Relaxed surfaces of AsTe (P21/c)

Miller indices refer to the conventional cell with roughly a = 10.6 Å, b = 10.3 Å, c = 9.1 Å, beta = 97.3°. A slab's termination, or an adsorbate's site, needn't be the most stable one. Unless it was free, the lattice is the bulk crystal's, which may come from another functional.

A (11-1) slab (32 As and 32 Te atoms), relaxed in r2SCAN+rVV10:
64
Lattice="13.2647 0 0 5.6966 12.7131 0 0 0 25.5701" pbc="T T F"
As 5.495 2.401 7.197
Te 11.339 1.247 7.786
Te 7.85 1.528 7.872
Te 6.996 7.881 7.92
As 16.679 7.93 7.989
Te 16.547 10.533 8.067
Te 14.161 7.129 8.155
As 0.581 0.787 8.462
As 14.003 3.277 8.544
Te 4.079 0.711 8.577
Te 5.089 4.514 8.648
Te 10.767 6.987 8.623
As 10.531 9.583 8.74
As 11.556 3.607 8.919
As 8.064 9.955 8.956
As 8.384 6.057 9.171
As 7.636 0.927 10.395
As 3.535 7.206 10.368
As 16.245 11.105 10.596
Te 1.768 3.764 10.836
As 14.319 7.386 10.756
As 5.169 1.124 10.853
Te 0.542 0.044 10.967
As 5.195 3.606 11.101
Te 13.979 9.937 11.237
Te 10.539 10.148 11.301
As 7.972 9.51 11.403
Te 11.207 3.193 11.474
Te 7.896 6.893 11.596
Te 4.526 9.232 11.572
Te 7.738 3.214 11.707
As 13.504 2.265 12.332
As 11.154 6.64 13.238
Te 3.655 5.691 13.863
Te 3.497 2.011 13.974
Te 12.563 12.385 13.998
Te 13.451 5.711 14.096
As 9.118 12.107 14.168
Te 6.55 11.469 14.269
Te 16.375 11.68 14.333
As 6.198 5.298 14.469
Te 10.851 8.86 14.604
Te 9.625 5.14 14.734
As 6.224 7.781 14.718
As 10.338 1.519 14.814
As 14.109 10.512 14.974
As 7.858 1.699 15.202
As 3.757 7.978 15.175
As 3.009 2.848 16.399
As 9.026 11.663 16.614
As 13.101 5.297 16.651
As 6.559 12.035 16.83
Te 13.891 1.917 16.947
Te 6.304 4.391 16.922
As 10.655 5.627 17.026
Te 7.315 8.193 16.994
As 10.812 8.118 17.108
Te 10.497 1.775 17.415
Te 13.808 11.085 17.503
As 7.979 0.975 17.581
Te 4.397 1.023 17.65
Te 3.544 7.377 17.698
Te 13.319 7.658 17.785
As 5.898 6.504 18.373

A (20-1) slab (48 As and 48 Te atoms), relaxed in r2SCAN+rVV10:
96
Lattice="10.2479 0 0 0 20.3993 0 0 0 33.1318" pbc="T T F"
As 4.414 17.592 7.273
Te 5.467 15.236 7.766
As 6.472 18.442 8.386
Te 2.497 17.89 9.011
Te 5.952 12.058 9.312
As 0.35 1.237 9.638
As 6.844 16.353 9.701
Te 5.564 20.141 10.055
As 6.913 9.8 10.159
Te 9.828 19.212 10.299
Te 4.679 8.571 10.666
As 8.602 1.957 10.947
As 3.901 12.488 10.85
Te 2.402 1.696 11.191
As 3.709 18.674 11.187
Te 9.813 16.021 11.688
Te 5.234 16.601 11.735
As 4.675 5.248 11.979
As 3.644 10.363 12.158
As 8.466 20.259 12.31
Te 9.567 3.733 12.513
As 8.645 13.836 12.518
Te 7.63 10.257 12.611
Te 5.344 2.791 12.686
Te 4.849 13.393 13.131
Te 0.572 12.545 13.172
As 1.544 16.422 13.341
Te 2.574 5.829 13.416
As 6.623 5.909 13.389
As 1.343 2.389 13.482
As 5.399 10.898 13.83
Te 0.004 0.24 14.176
Te 5.479 20.074 14.17
As 0.397 9.3 14.447
As 6.647 3.798 14.746
As 1.641 14.305 14.696
Te 7.827 14.38 14.94
As 6.736 17.868 14.858
Te 5.653 7.653 14.996
Te 9.915 6.851 15.134
Te 0.398 17.411 15.495
Te 4.615 16.54 15.615
As 3.527 6.36 15.803
Te 2.526 9.85 15.869
As 8.725 9.991 15.901
As 3.544 20.383 15.907
As 10.031 14.951 16.24
Te 4.753 4.15 16.523
Te 9.877 3.695 16.609
As 4.907 13.293 16.892
As 8.668 7.861 17.225
As 3.601 18.253 17.231
As 8.651 1.484 17.329
Te 7.65 18.394 17.263
Te 9.739 11.704 17.516
Te 5.522 10.833 17.637
Te 4.791 0.994 17.997
Te 0.529 0.191 18.136
Te 2.703 13.864 18.192
As 1.612 10.376 18.274
As 1.523 4.047 18.385
As 6.765 13.939 18.436
As 5.521 18.944 18.685
Te 5.128 7.605 18.955
Te 0.355 8.17 18.962
As 0.275 17.346 19.301
As 6.466 5.455 19.649
As 1.499 1.936 19.743
Te 7.698 2.016 19.715
As 6.668 11.822 19.791
Te 9.973 14.851 20.001
Te 5.696 15.699 19.96
Te 0.221 5.054 20.446
Te 2.506 17.987 20.521
Te 4.444 4.112 20.619
As 3.521 14.408 20.613
As 3.342 7.985 20.822
As 8.768 17.881 20.974
As 9.799 2.596 21.153
Te 0.11 11.643 21.397
Te 4.689 12.223 21.444
Te 7.526 6.149 21.94
As 8.833 9.57 21.944
As 3.478 5.888 22.185
As 9.025 15.756 22.281
Te 9.803 19.673 22.466
Te 4.704 9.032 22.833
As 1.789 18.444 22.973
Te 0.44 8.103 23.077
As 1.72 11.891 23.431
As 5.474 6.608 23.494
Te 0.828 16.186 23.82
Te 7.621 10.354 24.121
As 1.348 9.801 24.746
Te 0.343 13.008 25.365
As 9.538 10.652 25.859

A (10-1) slab (32 As and 32 Te atoms), relaxed in r2SCAN+rVV10:
64
Lattice="10.2479 0 0 0 13.2647 0 0 0 29.813" pbc="T T F"
Te 5.413 8.474 7.065
Te 4.603 1.264 7.397
As 6.857 2.56 7.39
Te 5.919 4.982 7.414
As 4.456 10.911 7.426
As 6.498 11.232 8.81
As 3.856 4.85 8.99
Te 2.496 10.665 9.124
As 6.773 8.789 9.274
As 3.574 2.398 9.437
Te 7.555 2.106 9.85
Te 9.869 11.274 10.931
As 8.595 5.484 11.026
Te 5.607 12.159 11.018
Te 9.769 7.82 11.054
As 0.382 0.524 11.19
As 5.313 2.276 11.201
Te 0.522 4.043 11.162
Te 5.106 8.297 11.232
Te 4.786 4.858 11.449
As 3.655 10.47 11.46
Te 2.484 0.472 12.746
As 1.498 7.584 12.743
As 8.685 0.684 12.761
As 1.588 5.117 13.226
As 8.589 11.488 13.224
Te 7.769 5.112 13.475
As 6.648 8.389 14.644
Te 5.481 0.834 14.701
Te 5.355 10.669 14.806
Te 9.678 1.695 14.896
As 4.848 3.389 14.919
As 9.972 5.156 14.894
Te 4.554 6.85 14.917
Te 0.231 11.141 15.007
Te 0.357 7.711 15.112
As 1.524 0.156 15.169
Te 2.645 3.432 16.338
As 6.712 3.427 16.586
As 3.465 10.322 16.589
As 6.622 0.961 17.07
As 3.561 7.861 17.052
Te 7.608 8.072 17.067
Te 9.91 3.687 18.364
As 8.779 11.34 18.353
Te 10.23 0.248 18.581
As 0.189 6.269 18.612
As 5.506 8.021 18.623
Te 5.646 4.502 18.651
Te 4.645 0.725 18.759
As 3.471 3.061 18.787
Te 0.483 9.651 18.795
Te 4.745 10.536 18.882
Te 2.431 6.439 19.963
As 8.698 6.147 20.376
As 1.649 13.021 20.539
Te 7.62 11.145 20.689
As 8.98 3.695 20.823
As 1.374 10.578 21.003
Te 0.795 3.563 22.399
As 1.733 5.985 22.422
Te 9.727 7.281 22.416
As 9.58 10.898 22.387
Te 0.289 0.071 22.748

A (110) slab (32 As and 32 Te atoms), relaxed in r2SCAN+rVV10:
64
Lattice="9.4368 0 0 1.4295 14.726 0 0 0 29.2318" pbc="T T F"
As 2.215 1.909 7.088
As 3.022 8.533 7.353
Te 3.296 4.204 7.701
As 4.141 10.717 7.739
Te 10.138 8.862 8.341
As 3.3 0.236 8.577
Te 6.089 9.195 8.646
Te 0.175 1.604 8.707
Te 5.575 1.278 9.088
As 4.31 7.307 9.101
As 4.753 3.665 9.78
Te 2.965 11.727 9.842
Te 7.914 11.87 10.149
As 1.866 0.775 10.549
As 1.382 9.813 10.679
Te 8.023 7.24 10.992
As 9.147 13.978 11.099
As 9.575 5.133 11.195
Te 3.059 7.88 11.308
Te 3.022 2.887 11.589
Te 7.916 3.144 11.61
As 6.146 11.264 11.981
Te 5.451 13.707 12.586
Te 1.408 13.052 12.918
As 7.78 14.682 13.063
Te 4.836 5.611 13.168
As 6.747 7.423 13.262
Te 0.798 5.488 13.696
As 6.645 3.784 13.816
Te 7.552 10.798 14.152
As 1.533 1.391 14.505
As 2.027 8.838 14.606
As 8.839 13.019 14.626
As 7.903 5.741 14.727
Te 3.314 11.06 15.08
As 2.791 3.348 15.416
Te 8.638 1.643 15.535
As 4.119 14.435 15.97
Te 4.601 1.52 16.063
As 3.087 7.176 16.169
Te 9.458 8.806 16.314
Te 5.415 8.15 16.646
As 4.72 10.593 17.251
Te 1.521 3.988 17.622
Te 6.415 4.245 17.643
Te 7.807 13.977 17.924
As 9.299 1.999 18.037
As 1.719 7.879 18.133
Te 2.843 14.618 18.24
As 9.485 12.045 18.553
As 7.571 6.357 18.682
Te 2.952 9.987 19.082
Te 7.902 10.131 19.389
As 4.684 3.466 19.451
Te 3.862 5.854 20.144
As 6.557 14.55 20.131
Te 9.262 5.528 20.525
Te 4.777 12.662 20.586
As 6.137 6.896 20.655
Te 10.165 12.996 20.89
Te 6.141 2.928 21.531
As 6.726 11.14 21.493
As 7.845 13.324 21.879
As 7.222 5.223 22.143

A (010) slab (16 As and 16 Te atoms), relaxed in r2SCAN+rVV10:
32
Lattice="9.4368 0 0 1.4295 10.5752 0 0 0 24.3522" pbc="T T F"
Te 7.877 1.765 7.085
As 3.002 8.86 8.036
As 9.57 3.405 8.162
As 4.108 6.632 8.2
Te 10.102 8.454 8.982
As 6.579 0.748 9.091
Te 6.063 8.041 9.246
Te 8.086 5.179 9.377
Te 4.777 2.559 9.813
As 4.277 9.886 9.904
Te 2.886 5.426 10.16
Te 0.742 1.983 10.252
As 7.808 1.545 11.105
As 6.7 3.805 11.11
As 1.325 7.256 11.207
Te 3.031 9.056 12.06
Te 7.749 9.056 12.292
As 6.044 7.256 13.145
As 3.09 1.545 13.247
As 1.981 3.805 13.242
Te 5.461 1.983 14.1
Te 7.604 5.426 14.193
As 8.995 9.886 14.449
Te 9.495 2.559 14.539
Te 3.368 5.179 14.975
Te 1.344 8.041 15.106
As 1.861 0.748 15.261
Te 5.383 8.454 15.371
As 4.852 3.405 16.19
As 8.826 6.632 16.152
As 7.721 8.86 16.316
Te 3.159 1.765 17.267

A (011) slab (32 As and 32 Te atoms), relaxed in r2SCAN+rVV10:
64
Lattice="10.6714 0 0 -1.2641 13.8735 0 0 0 28.8401" pbc="T T F"
Te 8.05 0.233 7.052
As 6.851 2.512 7.588
Te 7.368 6.393 7.607
Te 7.451 10.572 7.806
As 8.853 8.442 8.343
As 8.97 3.068 8.754
As 9.641 0.676 9.081
Te 5.155 1.853 9.462
Te 4.339 8.485 9.562
As 5.691 10.717 9.731
As 6.113 6.598 9.904
As 2.731 4.621 10.23
Te 0.93 10.215 10.178
Te 0.733 6.247 10.656
As 8.175 7.809 10.66
Te 1.556 2.421 10.979
Te 8.14 3.83 11.051
As 0.228 12.461 11.172
Te 7.092 13.81 11.239
As 6.571 1.82 11.648
Te 7.299 9.987 11.67
Te 4.284 4.869 12.321
As 2.05 9.157 12.294
As 2.302 13.328 12.271
Te 3.65 11.169 12.849
As -0.309 5.427 12.908
As 0.738 3.193 13.288
As -0.94 11.884 13.297
Te 6.848 6.371 13.982
Te 0.046 9.546 13.956
Te 0.707 13.684 14.332
As 2.81 4.14 14.356
As 5.333 8.467 14.484
Te 6.172 12.797 14.509
Te 8.097 3.062 14.885
Te 1.295 6.236 14.859
As 9.083 0.724 15.544
As 7.406 9.415 15.552
As 8.452 7.18 15.932
Te 4.493 1.439 15.991
As 6.093 3.451 16.546
Te 3.859 7.738 16.519
As 4.577 13.153 16.57
Te 0.844 2.621 17.17
As 1.572 10.787 17.193
Te -0.213 12.671 17.601
As 7.915 0.147 17.668
Te 0.003 8.777 17.789
Te 6.587 10.187 17.861
As -0.032 4.798 18.18
Te 7.41 6.36 18.185
As 5.412 7.986 18.611
Te 7.213 2.392 18.662
As 2.031 6.01 18.936
As 2.453 1.89 19.109
Te 3.805 4.123 19.278
Te 2.988 10.754 19.378
As 9.174 11.932 19.76
As -0.827 9.54 20.086
As 9.961 4.166 20.497
Te 0.692 2.036 21.034
Te 0.775 6.215 21.233
As 1.292 10.095 21.252
Te 0.093 12.375 21.788

A (10-2) slab (48 As and 48 Te atoms), relaxed in r2SCAN+rVV10:
96
Lattice="10.2479 0 0 0 22.1497 0 0 0 30.5239" pbc="T T F"
Te 9.847 7.251 7.098
Te 5.525 18.326 7.098
As 0.643 9.377 8.225
As 4.481 20.452 8.225
As 8.511 6.846 9.305
As 6.861 17.92 9.305
Te 4.595 1.769 9.402
Te 0.529 12.844 9.402
Te 2.583 8.525 9.745
As 8.855 9.29 9.661
Te 2.541 19.6 9.745
As 6.517 20.365 9.661
As 6.759 3.154 9.806
As 8.613 14.229 9.806
Te 5.623 5.351 10.629
Te 9.748 16.426 10.629
Te 10.145 5.646 10.959
Te 5.227 16.721 10.959
Te 5.508 8.621 11.639
Te 9.864 19.695 11.639
As 3.547 2.066 11.708
As 1.577 13.141 11.708
As 1.398 7.581 11.878
As 3.726 18.655 11.878
Te 7.565 1.941 11.954
Te 9.765 9.409 12.045
Te 7.807 13.016 11.954
Te 5.607 20.484 12.045
As 3.635 4.544 12.11
As 1.489 15.619 12.11
As 4.727 10.912 12.701
As 0.397 21.986 12.701
As 5.368 1.525 13.318
As 10.004 12.6 13.318
Te 0.535 3.085 13.923
As 6.79 8.092 13.88
Te 4.589 14.16 13.923
As 8.582 19.167 13.88
Te 2.619 10.328 14.136
Te 2.505 21.403 14.136
As 8.698 4.638 14.197
As 6.665 10.567 14.25
As 6.674 15.713 14.197
As 8.706 21.641 14.25
Te 4.736 3.86 14.4
Te 0.388 14.935 14.4
Te 10.01 6.724 15.099
Te 5.362 17.799 15.099
Te 4.886 7.154 15.425
Te 0.238 18.228 15.425
Te 9.86 10.017 16.124
Te 5.512 21.092 16.124
As 1.541 3.311 16.274
As 3.574 9.24 16.327
As 3.583 14.386 16.274
As 1.55 20.314 16.327
Te 7.743 3.549 16.388
Te 7.628 14.624 16.388
As 1.666 5.785 16.644
Te 5.659 10.793 16.601
As 3.458 16.86 16.644
Te 9.712 21.867 16.601
As 4.88 1.278 17.206
As 0.244 12.352 17.206
As 9.851 2.966 17.823
As 5.521 14.041 17.823
As 8.759 9.334 18.414
As 6.613 20.408 18.414
Te 4.641 4.468 18.479
Te 0.483 15.543 18.479
Te 2.683 0.861 18.57
As 6.522 6.297 18.646
Te 2.441 11.936 18.57
As 8.85 17.372 18.646
As 6.701 0.736 18.816
As 8.671 11.811 18.816
Te 0.384 5.257 18.885
Te 4.74 16.332 18.885
Te 5.021 8.231 19.565
Te 0.103 19.306 19.565
Te 0.499 8.527 19.895
Te 4.624 19.601 19.895
As 1.635 10.723 20.717
As 3.489 21.798 20.717
Te 7.707 5.352 20.779
Te 7.665 16.427 20.779
As 3.731 4.587 20.863
As 1.393 15.662 20.863
Te 5.653 1.033 21.122
Te 9.719 12.108 21.122
As 3.387 7.032 21.219
As 1.737 18.107 21.219
As 5.767 4.5 22.299
As 9.605 15.575 22.299
Te 4.723 6.626 23.426
Te 0.401 17.701 23.426

A (111) slab (32 As and 32 Te atoms), relaxed in r2SCAN+rVV10:
64
Lattice="13.931 0 0 -6.5702 13.2563 0 0 0 24.4549" pbc="T T F"
Te 2.616 8.859 7.243
Te 6.509 7.687 7.388
Te 5.742 2.116 7.593
As 3.398 0.94 7.653
As 0.334 7.876 7.779
Te -3.527 8.024 7.845
As 8.27 9.517 7.946
Te -0.292 1.902 8.221
Te 4.667 11.776 8.339
Te -2.634 11.758 8.423
As 7.381 5.565 8.626
Te 9.446 2.243 8.65
As 0.867 5.642 8.722
As 2.574 12.99 9.324
As 9.649 6.187 9.447
As 3.798 8.441 9.536
As 6.723 12.887 9.502
As 3.066 2.238 9.75
As 11.734 2.938 9.718
Te 3.254 5.878 9.76
As -0.345 8.912 9.952
As 5.52 2.486 10.179
Te 8.222 9.794 10.548
Te -0.76 6.404 10.658
Te 1.934 9.604 10.998
As -2.439 11.9 11.018
Te 6.673 5.929 11.136
As 12.292 1.081 11.294
Te 6.158 0.269 11.425
Te 2.263 0.439 11.395
As 8.821 7.433 11.472
Te 3.469 13.219 11.779
Te 10.284 4.223 12.676
Te 0.234 3.917 13.03
As 4.933 10.009 12.983
Te 4.129 3.747 13.06
As 8.032 3.105 13.16
Te 7.08 11.513 13.319
As 2.262 5.543 13.436
Te -2.112 7.838 13.457
Te 0.582 11.038 13.797
Te 5.531 7.649 13.906
As 0.873 1.7 14.276
As 0.167 8.53 14.503
As 8.589 1.248 14.737
As 3.326 1.948 14.705
Te -3.432 11.564 14.695
As -3.976 9.001 14.919
As 7.03 4.555 14.953
As 4.104 11.255 15.008
As 11.179 4.453 15.131
As -1.045 11.8 15.732
Te 10.877 1.943 15.805
As 6.373 11.877 15.829
Te 2.456 5.684 16.032
Te 9.086 5.666 16.116
Te 6.685 2.284 16.234
As 5.484 7.926 16.509
Te 3.349 9.419 16.61
As -0.512 9.566 16.676
As 2.994 3.245 16.802
Te 0.651 2.07 16.862
Te 7.244 9.756 17.067
Te -2.794 8.583 17.212

A (120) slab (48 As and 48 Te atoms), relaxed in r2SCAN+rVV10 with the first 64 atoms held:
96
Lattice="9.4368 0 0 2.859 23.5023 0 0 0 31.909" pbc="T T F"
Te 4.834 0.232 11.615
As 4.421 19.161 11.741
As 9.43 21.748 11.815
Te 3.632 23.344 12.121
As 6.779 1.913 12.203
As 9.013 8.711 12.438
As 6.255 13.236 12.357
As 3.282 10.323 12.489
As 6.04 5.798 12.57
As 5.517 17.121 12.724
Te 11.523 19.192 12.806
As 5.725 20.789 13.112
As 10.734 23.375 13.186
Te 7.462 18.802 13.312
Te 1.314 7.323 13.874
Te 5.375 7.961 13.88
As 2.061 2.774 13.982
Te 4.539 12.086 13.979
Te 9.258 12.154 14.119
As 10.974 14.14 14.223
Te 7.55 4.742 14.443
As 7.71 8.778 14.565
Te 9.464 16.264 14.554
As 3.156 0.739 14.973
Te 4.261 16.755 14.984
Te 3.316 4.775 15.095
As 2.752 18.88 15.316
Te 4.468 20.866 15.419
As 8.806 6.743 15.557
Te 9.186 20.934 15.559
Te 5.492 1.555 15.658
Te 9.552 2.194 15.665
Te 6.263 14.218 16.226
As 2.991 9.644 16.352
As 8.001 12.231 16.426
Te 2.203 13.827 16.732
As 8.209 15.898 16.814
As 4.826 3.719 16.968
As 10.443 22.696 17.049
As 1.853 0.806 17.1
As 7.47 19.784 17.182
As 4.087 7.604 17.335
Te 10.093 9.675 17.417
As 4.295 11.272 17.723
As 9.304 13.858 17.797
Te 6.033 9.285 17.923
Te 2.744 21.308 18.485
Te 6.804 21.947 18.491
Te 3.11 2.569 18.59
As 3.49 16.76 18.593
Te 7.828 2.637 18.73
As 9.544 4.623 18.834
Te 8.979 18.728 19.055
Te 8.035 6.747 19.166
As 9.139 22.763 19.176
Te 2.832 7.238 19.595
As 4.586 14.724 19.585
Te 4.746 18.76 19.706
As 1.322 9.363 19.927
Te 3.038 11.349 20.03
Te 7.757 11.417 20.17
As 10.235 20.728 20.168
Te 6.921 15.541 20.269
Te 10.982 16.18 20.276
As 3.005 5.054 7.143
As 4.178 3.14 8.222
Te 0.673 5.053 8.158
As 4.214 6.821 8.402
Te 6.049 4.942 8.629
As 3.567 12.285 9.401
Te 10.643 21.719 9.507
As 0.058 0.157 9.641
Te 8.088 2.333 9.988
As 4.633 10.268 10.386
Te 2.939 2.847 10.487
Te 4.717 14.316 10.556
As 1.335 4.918 10.681
Te 2.993 6.944 10.707
Te 1.56 11.604 10.949
Te 7.771 6.938 10.954
Te 6.957 11.092 11.046
Te 4.84 4.588 20.879
As 6.655 2.696 21.073
Te 0.783 4.38 21.347
As 6.731 6.356 21.373
As 6.195 17.662 21.59
As 8.992 13.131 21.735
As 3.281 14.785 21.707
As 6.11 10.14 21.75
As 7.9 4.399 22.389
Te 5.351 12.226 23.132
Te 10.75 11.841 23.213
Te 4.502 16.536 23.193
Te 7.67 9.036 23.512
As 7.645 13.08 23.837
As 8.764 11.055 24.741

A (001) slab (32 As and 32 Te atoms), relaxed in r2SCAN+rVV10:
64
Lattice="10.2479 0 0 0 10.6714 0 0 0 33.9553" pbc="T T F"
Te 0.591 3.054 7.17
Te 5.541 8.784 7.391
As 8.622 3.985 8.143
As 6.836 7.431 9.207
As 1.651 2.299 9.349
As 4.581 10.286 9.315
Te 7.881 1.878 9.461
Te 9.693 5.598 9.898
Te 5.149 5.702 10.205
Te 2.583 8.957 10.353
As 10.12 0.957 10.455
As 6.575 9.491 10.594
As 1.443 4.268 10.893
Te 4.568 2.13 11.813
As 3.7 7.115 11.859
Te 9.859 8.151 12.084
Te 0.384 2.502 12.537
As 6.716 3.341 12.675
Te 5.627 8.626 12.804
As 8.575 6.673 13.843
As 3.573 1.375 14.056
As 0.393 9.717 14.065
Te 7.622 1.389 14.179
Te 5.486 4.912 14.387
Te 0.17 5.116 14.868
Te 2.486 8.53 15.109
As 5.485 0.331 15.274
As 8.674 8.742 15.264
As 3.562 3.48 15.428
Te 0.583 1.484 16.472
As 1.491 6.601 16.587
Te 5.465 7.425 16.736
Te 4.783 1.982 17.22
As 8.757 2.806 17.368
Te 9.665 7.923 17.484
As 6.686 5.928 18.527
As 1.574 0.665 18.691
As 4.763 9.076 18.681
Te 7.762 0.877 18.847
Te 10.078 4.291 19.087
Te 4.762 4.495 19.568
Te 2.626 8.018 19.777
As 6.674 8.032 19.899
As 9.855 10.361 19.89
As 1.673 2.734 20.113
Te 4.621 0.781 21.151
As 3.532 6.066 21.28
Te 9.864 6.905 21.418
Te 0.389 1.256 21.871
As 6.548 2.292 22.096
Te 5.68 7.277 22.143
As 8.805 5.139 23.062
As 3.673 10.587 23.361
As 0.128 8.45 23.501
Te 7.665 0.45 23.602
Te 5.099 3.705 23.75
Te 0.555 3.81 24.058
Te 2.367 7.529 24.494
As 8.597 7.108 24.606
As 5.667 9.792 24.64
As 3.412 1.976 24.748
As 1.626 5.422 25.812
Te 4.707 0.624 26.565
Te 9.657 6.354 26.785
